Relaxed structures from a DFT study of interstitial O in amorphous In-Ga-Zn oxide (In:Ga:Zn = 2:1:1)

They can include metastable forms and reference structures, such as a clean host or a free molecule. Learned potentials proposed many of the starting structures, and made any amorphous part.

A periodic cell (Ga18In36O100Zn18), relaxed in r2SCAN:
172
Lattice="13.0015 0 0 0 13.0015 0 0 0 13.0015" pbc="T T T"
O 0.496 0.469 0.021
O 3.201 1.695 0.035
O 12.089 6.359 0.078
Zn 7.271 2.861 0.168
In 2.757 3.684 0.212
O 0.733 4.176 0.303
O 7.823 6.315 0.429
Ga 2.18 12.663 0.39
In 9.527 12.702 0.449
O 11.236 11.461 0.524
O 6.623 0.977 0.582
In 1.128 6.417 0.599
O 9.565 8.769 0.643
Ga 7.793 8.161 0.702
In 3.853 8.652 0.73
O 4.395 10.68 0.731
O 5.692 3.99 0.832
Ga 9.22 5.235 0.946
O 3.154 5.599 0.971
O 5.449 7.396 1.02
Zn 4.753 1.388 1.12
O 1.891 8.308 1.204
O 11.375 3.601 1.364
O 1.121 11.302 1.39
Ga 9.99 2.46 1.524
O 8.477 3.638 1.693
O 12.113 8.705 1.696
In 12.495 12.713 1.798
O 3.277 0.027 1.863
Ga 0.776 9.551 1.903
O 10.564 0.775 2.096
In 10.434 9.983 2.105
O 8.892 11.503 2.061
O 2.416 3.29 2.323
In 0.193 3.575 2.41
O 10.026 5.997 2.405
O 7.321 8.817 2.41
Zn 6.911 0.719 2.618
O 0.975 5.71 2.695
In 4.201 11.352 2.726
O 0.398 1.353 2.847
O 5.497 2.073 2.839
Ga 2.881 5.073 2.807
Zn 7.282 10.682 2.756
Zn 2.433 1.458 2.944
In 6.191 4.069 2.897
Zn 11.337 7.32 2.895
O 4.218 9.124 3.045
In 5.693 7.557 3.127
O 6.085 12.041 3.278
O 4.651 5.608 3.417
O 11.571 11.395 3.382
O 7.359 5.652 3.677
O 10.085 8.696 3.823
O 0.891 9.457 3.768
O 8.33 1.117 3.853
Ga 9.174 5.329 3.879
In 9.713 12.486 3.862
O 9.949 3.722 4.345
O 3.295 1.109 4.569
O 3.369 11.325 4.644
O 12.879 3.435 4.679
O 2.435 4.702 4.659
In 0.989 6.435 4.708
O 11.928 6.593 4.7
Zn 8.338 9.118 4.675
In 2.873 9.322 4.741
Ga 12.796 10.657 4.694
O 8.286 11.105 4.715
Zn 5.065 1.752 4.757
In 12.715 1.192 4.867
Ga 9.338 2.128 5.045
O 0.674 12.254 4.978
O 5.89 3.587 5.072
O 2.798 7.298 5.08
O 6.578 8.041 5.056
O 10.716 0.864 5.155
Zn 11.46 4.609 5.347
In 4.341 5.001 5.506
O 9.381 6.202 5.548
Zn 6.721 11.938 5.49
Ga 2.454 12.763 5.463
Zn 7.373 6.351 5.601
In 10.722 8.039 5.841
O 5.855 0.512 6.027
O 11.74 9.938 6.032
O 1.291 1.429 6.198
In 1.473 3.566 6.257
O 1.452 9.971 6.419
O 8.851 8.77 6.575
O 8.639 2.392 6.693
O 3.582 3.411 6.713
Zn 6.953 3.371 6.673
O 3.91 9.149 6.718
O 1.028 5.763 6.767
O 1.034 8.599 6.908
In 5.912 8.762 6.92
O 4.743 6.327 7.065
O 7.359 5.276 7.213
O 6.713 10.692 7.185
O 11.284 4.603 7.285
In 2.779 7.222 7.273
O 2.956 12.55 7.345
In 4.96 0.722 7.85
In 9.381 5.537 7.788
In 8.954 10.38 7.81
O 10.777 7.17 7.907
In 12.794 10.33 7.871
In 3.002 10.527 8.024
O 12.636 12.489 8.038
O 9.459 12.34 8.079
In 1.28 0.853 8.22
O 6.415 2.349 8.245
O 0.464 2.891 8.19
In 8.276 1.091 8.339
In 12.688 6.018 8.333
Ga 3.735 3.623 8.502
O 2.451 4.916 8.824
In 6.084 6.03 8.842
O 10.921 10.069 8.819
O 3.432 1.775 8.87
In 11.466 3.23 8.928
O 6.143 8.091 8.867
Ga 11.063 12.723 8.964
O 6.495 12.813 8.992
O 10.415 1.467 9.094
Ga 6.305 10.991 9.139
O 2.976 7.709 9.293
O 1.365 10.35 9.282
O 4.572 10.434 9.345
O 9.58 4.142 9.416
O 5.171 4.27 9.445
O 12.857 7.812 9.376
Ga 11.083 8.322 9.402
O 7.879 10.072 9.632
O 8.054 6.296 9.732
Zn 1.216 3.653 9.909
Ga 6.385 2.933 10.095
O 12.553 4.745 10.063
Zn 4.64 8.495 10.134
O 1.223 1.338 10.317
O 7.973 1.755 10.366
Zn 8.026 8.145 10.363
In 3.127 5.856 10.562
In 1.424 8.669 10.607
Ga 8.706 4.948 10.821
O 10.035 7.984 10.82
O 11.673 12.623 10.778
In 3.28 1.424 10.987
O 5.344 1.73 11.045
Zn 9.79 1.935 11.047
O 5.06 6.534 10.994
O 2.791 3.725 11.123
O 11.689 2.482 11.317
O 5.939 11.405 11.312
Ga 12.792 0.998 11.416
In 6.806 0.297 11.48
O 7.154 4.095 11.458
O 1.716 6.853 11.643
O 3.53 9.24 11.637
Zn 7.73 10.47 11.67
O 12.739 9.37 11.771
Zn 12.073 11.083 11.798
O 8.552 12.137 11.775
O 3.016 12.337 11.755
Ga 4.248 10.96 11.865
O 7.183 8.734 12.063
In 11.945 4.411 12.257
O 9.851 4.837 12.251
In 11.234 8.121 12.561
In 5.859 5.75 12.753
O 9.264 1.756 12.928

A periodic cell (Ga18In36O100Zn18), relaxed in HSE06:
172
Lattice="13.0015 0 0 0 13.0015 0 0 0 13.0015" pbc="T T T"
O 0.497 0.472 0.019
O 3.218 1.718 0.03
O 12.116 6.368 0.057
Zn 7.254 2.896 0.18
In 2.726 3.681 0.21
O 0.725 4.191 0.297
Ga 2.171 12.651 0.391
In 9.549 12.676 0.438
O 7.805 6.322 0.462
O 11.251 11.455 0.521
O 6.621 1.015 0.578
In 1.139 6.417 0.599
Ga 7.834 8.166 0.722
In 3.83 8.672 0.71
O 9.604 8.741 0.665
O 4.347 10.689 0.738
O 5.718 4.043 0.862
Ga 9.206 5.233 0.947
O 3.144 5.573 0.976
O 5.388 7.406 1.045
Zn 4.748 1.397 1.129
O 1.891 8.308 1.213
O 11.401 3.582 1.354
O 1.105 11.304 1.375
Ga 10.018 2.442 1.475
O 8.517 3.612 1.652
O 12.123 8.706 1.703
In 12.493 12.718 1.791
O 3.266 0.032 1.855
Ga 0.778 9.555 1.905
O 8.919 11.486 2.048
O 10.57 0.763 2.082
In 10.456 9.979 2.107
O 2.394 3.289 2.323
In 0.196 3.579 2.411
O 10.029 5.973 2.407
O 7.305 8.822 2.403
Zn 6.904 0.739 2.621
O 0.977 5.706 2.697
Zn 7.297 10.698 2.749
In 4.191 11.363 2.73
O 0.379 1.348 2.849
O 5.491 2.093 2.848
Ga 2.875 5.069 2.807
Zn 2.411 1.452 2.942
In 6.15 4.089 2.925
Zn 11.322 7.317 2.901
In 5.664 7.6 3.131
O 4.208 9.15 3.068
O 6.072 12.048 3.235
O 4.642 5.631 3.437
O 11.571 11.402 3.374
O 7.376 5.601 3.693
O 8.341 1.105 3.844
O 10.096 8.703 3.824
O 0.899 9.5 3.762
In 9.716 12.488 3.837
Ga 9.186 5.308 3.886
O 9.95 3.712 4.38
O 3.259 1.119 4.577
O 3.349 11.333 4.635
O 12.887 3.439 4.675
O 2.436 4.703 4.66
In 0.989 6.403 4.714
O 11.942 6.6 4.709
Zn 8.356 9.135 4.696
In 2.855 9.335 4.742
Ga 12.791 10.675 4.686
O 8.27 11.118 4.678
Zn 5.034 1.752 4.762
In 12.714 1.198 4.862
Ga 9.341 2.107 5.042
O 0.661 12.265 4.999
O 10.723 0.853 5.133
O 5.859 3.591 5.093
O 2.755 7.321 5.09
O 6.583 8.036 5.06
Zn 11.465 4.603 5.358
In 4.323 4.997 5.517
O 9.395 6.205 5.545
Zn 6.718 11.936 5.496
Ga 2.443 12.763 5.471
Zn 7.389 6.344 5.588
In 10.743 8.043 5.839
O 5.806 0.49 6.023
O 11.764 9.935 6.026
O 1.261 1.443 6.209
In 1.468 3.562 6.262
O 1.454 9.943 6.44
O 8.903 8.797 6.574
O 8.612 2.336 6.678
O 3.555 3.426 6.727
Zn 6.959 3.37 6.678
O 3.901 9.161 6.712
O 1.03 5.745 6.773
O 1.04 8.611 6.934
In 5.887 8.753 6.907
O 4.726 6.323 7.054
O 7.38 5.28 7.217
O 6.731 10.658 7.163
O 11.285 4.598 7.295
In 2.777 7.238 7.267
O 2.931 12.553 7.35
In 9.395 5.542 7.786
In 8.977 10.364 7.845
In 4.964 0.733 7.856
O 10.789 7.159 7.904
In 12.795 10.357 7.859
In 2.996 10.535 8.021
O 9.463 12.325 8.115
O 12.641 12.496 8.056
In 1.276 0.864 8.22
O 6.417 2.338 8.245
O 0.459 2.891 8.203
In 8.27 1.071 8.339
In 12.692 5.999 8.329
Ga 3.737 3.628 8.511
O 2.46 4.915 8.848
In 6.094 6.027 8.835
O 6.117 8.071 8.836
O 10.943 10.041 8.808
O 3.445 1.778 8.874
In 11.47 3.239 8.941
O 6.496 12.795 8.944
Ga 11.07 12.744 8.969
O 10.42 1.48 9.081
Ga 6.307 10.982 9.087
O 2.969 7.698 9.286
O 1.362 10.329 9.268
O 4.583 10.431 9.307
O 9.59 4.16 9.411
O 5.194 4.269 9.422
O 12.864 7.762 9.391
Ga 11.109 8.304 9.398
O 7.858 10.053 9.626
O 8.044 6.294 9.749
Zn 1.219 3.659 9.911
Ga 6.389 2.92 10.089
O 12.553 4.747 10.062
Zn 4.628 8.498 10.112
O 1.237 1.325 10.314
O 7.972 1.724 10.352
Zn 8.062 8.131 10.405
In 3.13 5.859 10.568
In 1.415 8.653 10.587
Ga 8.704 4.938 10.82
O 10.062 7.993 10.82
O 11.679 12.636 10.779
In 3.284 1.434 10.991
O 5.347 1.709 11.021
Zn 9.8 1.907 11.03
O 5.053 6.515 11.013
O 2.793 3.73 11.13
O 11.706 2.494 11.306
O 5.912 11.438 11.314
Ga 12.803 1.01 11.413
O 7.17 4.066 11.45
In 6.81 0.307 11.507
O 3.545 9.258 11.626
O 1.758 6.879 11.663
O 12.737 9.366 11.746
Zn 7.67 10.476 11.65
Zn 12.089 11.089 11.797
O 8.522 12.126 11.805
O 3.011 12.352 11.762
Ga 4.237 10.977 11.874
O 7.21 8.726 12.091
In 11.941 4.42 12.259
O 9.853 4.869 12.251
In 11.256 8.12 12.557
In 5.84 5.791 12.787
O 9.315 1.706 12.901

A periodic cell (Ga18In36O100Zn18, charge -1, net moment 1 μB), relaxed in r2SCAN:
172
Lattice="13.0015 0 0 0 13.0015 0 0 0 13.0015" pbc="T T T"
O 0.477 0.443 0.015
O 3.199 1.704 0.009
O 12.091 6.373 0.055
Zn 7.263 2.869 0.17
In 2.758 3.69 0.167
O 0.739 4.192 0.251
Ga 2.169 12.676 0.397
In 9.562 12.682 0.432
O 7.836 6.316 0.451
O 11.255 11.44 0.535
O 6.618 0.995 0.584
In 1.124 6.422 0.601
Ga 7.799 8.166 0.714
O 9.573 8.758 0.664
In 3.85 8.64 0.765
O 4.476 10.646 0.785
O 5.7 4.002 0.857
Ga 9.243 5.227 0.943
O 3.177 5.595 0.943
O 5.46 7.406 1.045
Zn 4.736 1.39 1.122
O 1.887 8.305 1.206
O 11.367 3.623 1.3
O 1.141 11.294 1.379
Ga 10.012 2.45 1.475
O 8.496 3.618 1.655
O 12.12 8.696 1.71
In 12.514 12.685 1.83
O 3.284 0.029 1.865
Ga 0.78 9.552 1.911
O 8.891 11.503 2.044
O 10.577 0.779 2.086
In 10.437 9.974 2.13
O 2.453 3.277 2.273
In 0.2 3.573 2.329
O 10.038 5.981 2.408
O 7.309 8.831 2.418
Zn 6.897 0.731 2.616
O 0.392 1.422 2.734
O 0.999 5.675 2.668
Zn 7.284 10.699 2.75
In 4.194 11.33 2.749
O 5.469 2.075 2.848
Ga 2.921 5.046 2.774
In 6.184 4.074 2.922
Zn 11.335 7.317 2.897
Zn 2.42 1.451 2.961
O 4.137 9.093 3.119
In 5.67 7.602 3.154
O 6.082 12.052 3.274
O 4.658 5.654 3.434
O 11.542 11.386 3.385
O 7.378 5.629 3.698
O 8.327 1.124 3.832
O 10.056 8.665 3.816
O 0.903 9.505 3.762
In 9.705 12.487 3.848
Ga 9.195 5.331 3.897
O 9.96 3.714 4.343
O 3.196 1.134 4.639
O 12.898 3.433 4.594
O 2.503 4.663 4.614
O 0.7 12.387 4.578
In 0.957 6.26 4.71
O 11.909 6.558 4.685
Zn 8.333 9.131 4.692
Ga 12.878 10.735 4.719
O 8.275 11.113 4.707
O 3.484 11.35 4.681
In 12.683 1.24 4.756
Zn 4.995 1.731 4.752
In 2.758 9.399 4.877
Ga 9.326 2.126 5.033
O 10.706 0.868 5.141
O 5.864 3.582 5.072
O 6.564 8.049 5.08
O 2.546 7.372 5.279
Zn 11.486 4.56 5.357
In 4.351 5.014 5.531
Zn 6.685 11.939 5.471
Ga 2.384 12.671 5.475
O 9.376 6.203 5.565
Zn 7.382 6.368 5.607
In 10.748 8.03 5.829
O 5.879 0.551 6.013
O 11.796 9.891 5.957
O 1.153 1.364 6.221
In 1.518 3.439 6.206
O 1.491 10.591 6.347
O 8.891 8.768 6.563
O 8.627 2.387 6.68
O 3.604 3.414 6.737
Zn 6.943 3.365 6.66
O 0.927 5.427 6.673
O 3.8 9.117 6.791
In 5.807 8.746 6.924
O 4.728 6.372 7.066
O 6.686 10.66 7.139
O 7.345 5.275 7.215
O 11.238 4.567 7.273
In 2.694 7.162 7.4
O 3.027 12.676 7.375
O 0.606 8.003 7.493
In 4.942 0.766 7.826
In 9.375 5.517 7.792
In 12.917 10.243 7.754
In 8.973 10.366 7.796
O 10.765 7.16 7.929
In 2.962 10.625 7.992
O 12.643 12.436 8.032
O 9.453 12.326 8.072
In 1.254 0.815 8.247
O 6.419 2.367 8.247
In 12.682 6.07 8.22
In 8.278 1.085 8.327
O 0.509 2.855 8.278
Ga 3.725 3.671 8.527
O 10.99 10.063 8.735
O 2.509 5.068 8.789
O 3.45 1.845 8.902
In 11.486 3.223 8.923
In 6.094 6.044 8.851
O 6.156 8.1 8.87
Ga 11.08 12.678 8.94
O 6.49 12.824 8.954
O 10.434 1.443 9.07
Ga 6.303 11.003 9.071
O 1.38 10.32 9.307
O 4.575 10.453 9.29
O 9.572 4.11 9.419
O 3.019 7.738 9.373
Ga 11.078 8.349 9.388
O 5.18 4.293 9.459
O 12.817 7.724 9.595
O 7.872 10.086 9.608
O 8.073 6.296 9.734
Zn 1.224 3.793 9.856
O 12.534 4.801 10.009
Ga 6.386 2.931 10.091
Zn 4.665 8.561 10.131
O 1.266 1.156 10.335
O 7.978 1.746 10.353
Zn 8.027 8.152 10.359
In 3.176 5.905 10.602
In 1.468 8.706 10.66
Ga 8.703 4.929 10.815
O 10.03 8.079 10.824
O 11.637 12.62 10.787
In 3.288 1.391 10.97
Zn 9.819 1.897 11.007
O 5.112 6.549 11.022
O 5.353 1.734 11.057
O 2.766 3.758 11.065
O 11.729 2.491 11.269
O 5.944 11.417 11.312
Ga 12.799 0.98 11.399
In 6.82 0.304 11.483
O 7.157 4.083 11.466
Zn 7.724 10.472 11.646
O 1.75 6.876 11.677
O 3.572 9.257 11.675
O 12.792 9.395 11.842
Zn 12.11 11.101 11.803
O 8.556 12.132 11.771
O 3.056 12.322 11.803
Ga 4.291 10.966 11.936
O 7.195 8.735 12.068
In 11.95 4.439 12.195
O 9.859 4.865 12.232
In 11.246 8.15 12.561
In 5.875 5.762 12.784
O 9.303 1.727 12.885

A periodic cell (Ga18In36O100Zn18, charge -1, net moment 1 μB), relaxed in HSE06:
172
Lattice="13.0015 0 0 0 13.0015 0 0 0 13.0015" pbc="T T T"
O 0.479 0.446 0.013
O 12.119 6.381 0.036
Zn 7.238 2.908 0.182
In 2.728 3.692 0.162
O 0.732 4.207 0.25
Ga 2.155 12.66 0.404
In 9.578 12.656 0.417
O 7.81 6.326 0.484
O 11.265 11.432 0.527
O 6.617 1.036 0.587
In 1.134 6.42 0.604
Ga 7.835 8.175 0.727
In 3.817 8.654 0.729
O 9.61 8.727 0.681
O 4.402 10.651 0.799
O 5.722 4.053 0.891
Ga 9.218 5.228 0.948
O 3.17 5.57 0.949
Zn 4.729 1.402 1.133
O 5.39 7.42 1.068
O 1.883 8.302 1.223
O 11.397 3.596 1.287
Ga 10.036 2.432 1.424
O 1.12 11.295 1.374
O 8.534 3.592 1.613
O 12.128 8.699 1.718
In 12.501 12.691 1.813
O 3.272 0.037 1.858
Ga 0.781 9.554 1.919
O 8.915 11.486 2.026
O 10.575 0.765 2.069
In 10.453 9.969 2.128
O 2.428 3.276 2.275
In 0.203 3.568 2.333
O 10.04 5.953 2.411
O 7.287 8.838 2.4
Zn 6.885 0.753 2.626
O 0.373 1.403 2.738
O 1.004 5.677 2.674
Zn 7.297 10.713 2.74
Ga 2.912 5.044 2.775
In 4.18 11.339 2.757
O 5.455 2.094 2.86
Zn 11.317 7.314 2.898
Zn 2.397 1.443 2.962
In 6.143 4.09 2.954
In 5.633 7.649 3.154
O 4.125 9.122 3.16
O 6.067 12.056 3.236
O 11.54 11.392 3.373
O 4.651 5.676 3.451
O 7.406 5.559 3.717
O 8.336 1.118 3.822
O 10.064 8.677 3.815
O 0.912 9.539 3.763
In 9.702 12.491 3.818
Ga 9.22 5.303 3.91
O 9.973 3.701 4.387
O 12.903 3.422 4.57
O 2.504 4.675 4.616
O 0.679 12.388 4.635
O 3.15 1.148 4.656
In 0.958 6.252 4.715
O 11.919 6.567 4.684
Zn 8.351 9.149 4.713
Ga 12.855 10.743 4.7
O 8.259 11.126 4.663
O 3.462 11.366 4.675
In 12.678 1.24 4.755
Zn 4.957 1.735 4.76
In 2.745 9.416 4.892
Ga 9.331 2.105 5.034
O 10.708 0.849 5.119
O 5.832 3.587 5.094
O 6.577 8.035 5.072
O 2.5 7.397 5.311
Zn 11.515 4.551 5.378
In 4.335 5.013 5.54
Zn 6.672 11.938 5.464
Ga 2.373 12.669 5.491
O 9.39 6.209 5.562
Zn 7.397 6.346 5.588
In 10.763 8.025 5.824
O 5.829 0.533 6.006
O 11.829 9.872 5.956
O 1.113 1.389 6.24
In 1.516 3.432 6.195
O 1.52 10.59 6.377
O 0.861 5.377 6.644
O 8.94 8.798 6.564
O 8.596 2.327 6.667
O 3.576 3.433 6.747
Zn 6.945 3.362 6.668
O 3.81 9.127 6.791
In 5.802 8.722 6.902
O 4.728 6.373 7.049
O 6.693 10.623 7.095
O 7.366 5.277 7.222
O 11.223 4.548 7.288
In 2.728 7.2 7.406
O 3.01 12.693 7.388
O 0.625 7.976 7.487
In 12.933 10.261 7.746
In 4.938 0.777 7.83
In 9.387 5.514 7.794
In 9.027 10.346 7.838
O 10.779 7.143 7.925
In 2.973 10.64 7.997
O 9.464 12.309 8.105
O 12.653 12.437 8.05
O 6.415 2.356 8.248
In 12.687 6.044 8.215
In 1.247 0.828 8.252
In 8.267 1.06 8.327
O 0.5 2.848 8.312
Ga 3.72 3.684 8.534
O 11.024 10.029 8.73
O 2.51 5.087 8.79
O 6.132 8.083 8.839
O 3.465 1.859 8.912
In 11.489 3.231 8.942
In 6.112 6.042 8.851
Ga 11.092 12.703 8.942
O 6.491 12.803 8.894
Ga 6.317 10.99 8.981
O 10.437 1.454 9.058
O 1.392 10.295 9.292
O 4.597 10.467 9.266
O 9.578 4.122 9.424
O 5.197 4.297 9.434
O 3.025 7.739 9.376
Ga 11.123 8.32 9.384
O 12.848 7.69 9.571
O 7.855 10.071 9.589
O 8.068 6.295 9.752
Zn 1.222 3.811 9.859
O 12.529 4.809 10.013
Ga 6.385 2.918 10.083
Zn 4.665 8.579 10.112
O 1.285 1.134 10.338
O 7.973 1.715 10.338
Zn 8.076 8.139 10.399
In 3.178 5.915 10.602
In 1.457 8.69 10.641
Ga 8.701 4.918 10.819
O 10.068 8.084 10.819
O 11.648 12.635 10.783
In 3.292 1.396 10.973
O 5.355 1.715 11.037
Zn 9.825 1.87 10.984
O 5.106 6.529 11.043
O 2.764 3.783 11.066
O 11.748 2.503 11.26
Ga 12.812 0.991 11.396
O 5.92 11.461 11.353
In 6.827 0.318 11.519
O 7.168 4.055 11.454
Zn 7.659 10.484 11.613
O 1.8 6.909 11.705
O 3.586 9.28 11.661
O 12.785 9.39 11.81
Zn 12.118 11.105 11.796
O 8.533 12.123 11.79
O 3.045 12.338 11.815
Ga 4.277 10.988 11.95
O 7.225 8.731 12.085
In 11.941 4.444 12.205
O 9.858 4.901 12.239
In 11.269 8.146 12.557
In 5.846 5.802 12.823
O 9.357 1.676 12.854
O 3.22 1.737 13

A periodic cell (Ga18In36O100Zn18, charge -1, net moment 1 μB), relaxed in HSE06:
172
Lattice="13.0015 0 0 0 13.0015 0 0 0 13.0015" pbc="T T T"
O 3.388 1.761 0.018
O 12.079 6.316 0.029
Zn 7.145 2.938 0.129
In 2.791 3.654 0.226
O 0.74 4.132 0.288
Ga 2.245 12.2 0.367
O 6.697 1.081 0.49
O 7.774 6.25 0.469
In 1.1 6.34 0.557
In 3.696 8.686 0.634
O 3.758 10.766 0.57
O 11.225 11.354 0.604
In 9.521 12.562 0.566
Ga 7.864 8.089 0.706
O 9.603 8.726 0.665
O 5.661 4.095 0.833
Ga 9.18 5.141 0.923
O 3.102 5.567 0.969
O 5.258 7.434 0.987
Zn 4.793 1.15 1.139
O 1.803 8.212 1.184
O 11.394 3.544 1.352
Ga 10.051 2.348 1.46
O 1.033 11.144 1.453
O 8.519 3.501 1.567
O 12.076 8.599 1.765
In 12.523 12.639 1.822
O 3.162 12.983 1.806
Ga 0.734 9.415 1.994
O 10.602 0.692 2.159
In 10.452 9.914 2.186
O 2.393 3.276 2.34
O 7.251 8.714 2.343
O 8.923 11.409 2.273
In 0.198 3.541 2.392
O 9.991 5.901 2.381
O 5.976 12.103 2.358
Zn 7.005 0.741 2.539
Zn 7.137 10.645 2.594
O 0.941 5.672 2.696
In 4.124 11.321 2.679
O 0.364 1.347 2.803
O 5.515 2.021 2.815
Ga 2.84 5.054 2.801
Zn 2.396 1.405 2.875
In 6.104 4.019 2.88
Zn 11.272 7.225 2.918
O 4.091 9.153 3.016
In 5.534 7.604 3.075
O 4.605 5.59 3.421
O 11.597 11.309 3.449
O 7.382 5.435 3.661
O 8.363 1.05 3.842
O 9.97 8.611 3.835
O 0.904 9.388 3.828
Ga 9.18 5.221 3.871
In 9.799 12.451 3.965
O 9.977 3.649 4.357
O 3.241 1.093 4.53
O 7.041 10.481 4.549
Zn 8.171 8.925 4.575
O 3.439 11.347 4.637
Zn 5.041 1.644 4.718
O 12.914 3.423 4.685
O 2.412 4.729 4.682
In 0.935 6.374 4.7
O 11.883 6.54 4.715
In 12.754 1.188 4.835
Ga 12.871 10.615 4.773
In 2.812 9.404 4.89
O 0.697 12.267 4.871
Ga 9.348 2.063 5.048
O 6.423 7.761 5.024
O 5.86 3.495 5.07
O 10.784 0.889 5.184
O 2.603 7.392 5.215
Zn 11.458 4.552 5.353
In 4.332 4.86 5.484
Zn 7.296 6.139 5.546
O 9.333 6.127 5.531
Ga 2.456 12.736 5.474
O 8.799 11.579 5.626
In 10.598 7.994 5.831
Zn 6.805 11.919 5.77
O 11.836 9.721 6.027
O 5.81 0.475 6.055
O 1.277 1.392 6.217
In 1.455 3.53 6.276
O 8.707 8.717 6.547
O 1.483 10.145 6.497
O 8.632 2.299 6.688
O 3.529 3.337 6.712
Zn 6.941 3.26 6.666
O 1.001 5.797 6.789
In 6.003 8.767 6.808
O 3.961 9.078 6.77
O 4.714 6.121 7.055
O 7.357 5.166 7.22
O 11.275 4.575 7.284
In 2.866 7.066 7.271
O 6.659 10.646 7.347
O 3.002 12.567 7.361
In 8.925 10.419 7.689
In 9.36 5.487 7.763
In 12.875 10.319 7.834
In 4.958 0.667 7.906
O 10.71 7.135 7.89
In 2.98 10.51 7.983
O 12.659 12.463 8.072
In 1.294 0.833 8.23
O 0.46 2.876 8.175
O 6.442 2.264 8.256
In 12.631 6.004 8.315
O 9.425 12.299 8.317
In 8.301 1.051 8.377
Ga 3.746 3.582 8.493
O 10.93 10.074 8.685
O 2.469 4.873 8.803
In 6.092 5.969 8.812
O 6.052 8.018 8.752
O 3.437 1.758 8.896
In 11.476 3.212 8.931
Ga 11.095 12.67 9.012
O 6.481 12.75 9.038
O 10.477 1.443 9.102
O 12.882 7.917 9.115
O 2.897 7.647 9.223
Ga 6.301 10.927 9.217
Ga 11.079 8.364 9.314
O 1.394 10.319 9.324
O 9.586 4.121 9.382
O 5.202 4.206 9.408
O 4.494 10.486 9.45
O 7.885 9.987 9.641
O 8.037 6.256 9.726
Zn 1.205 3.612 9.903
O 12.546 4.754 10.032
Zn 4.594 8.399 10.024
Ga 6.393 2.86 10.085
O 1.232 1.353 10.313
Zn 8.106 8.101 10.349
O 8.013 1.691 10.389
In 3.079 5.81 10.552
In 1.375 8.626 10.555
Ga 8.698 4.885 10.79
O 10.113 7.966 10.771
O 11.691 12.592 10.813
In 3.284 1.399 11.017
O 5.359 1.628 10.97
Zn 9.875 1.776 11.042
O 5.008 6.479 10.956
O 2.759 3.738 11.133
O 11.781 2.458 11.31
Ga 12.85 0.94 11.446
O 7.149 4.05 11.417
O 5.915 11.34 11.392
In 6.831 0.241 11.499
O 3.497 9.135 11.534
Ga 4.132 10.903 11.527
O 1.658 6.825 11.591
O 2.959 12.324 11.611
O 12.709 9.33 11.73
Zn 7.684 10.374 11.675
Zn 12.13 11.088 11.897
O 8.494 12.021 11.93
O 7.23 8.606 12.067
O 9.842 4.822 12.223
In 11.933 4.357 12.263
In 11.24 8.09 12.55
In 5.801 5.838 12.758
O 9.508 1.53 12.896
O 0.539 0.183 12.968
